Relaxed crystal structures

B2O3 (Pbcn), relaxed in HSEsol:
{"group": "Pbcn", "cell": {"a": 7.804, "b": 4.592, "c": 4.107}, "sites": [["B", "8d", 0.1656, 0.1576, 0.3025], ["O", "8d", 0.211, 0.129, 0.6533], ["O", "4c", 0, 0.2431, 0.25]]}

C2ON2 (Pbcn), relaxed in r2SCAN:
{"group": "Pbcn", "cell": {"a": 7.384, "b": 4.461, "c": 4.009}, "sites": [["C", "8d", 0.1723, 0.156, 0.3182], ["N", "8d", 0.1973, 0.1349, 0.675], ["O", "4c", 0, 0.2823, 0.25]]}
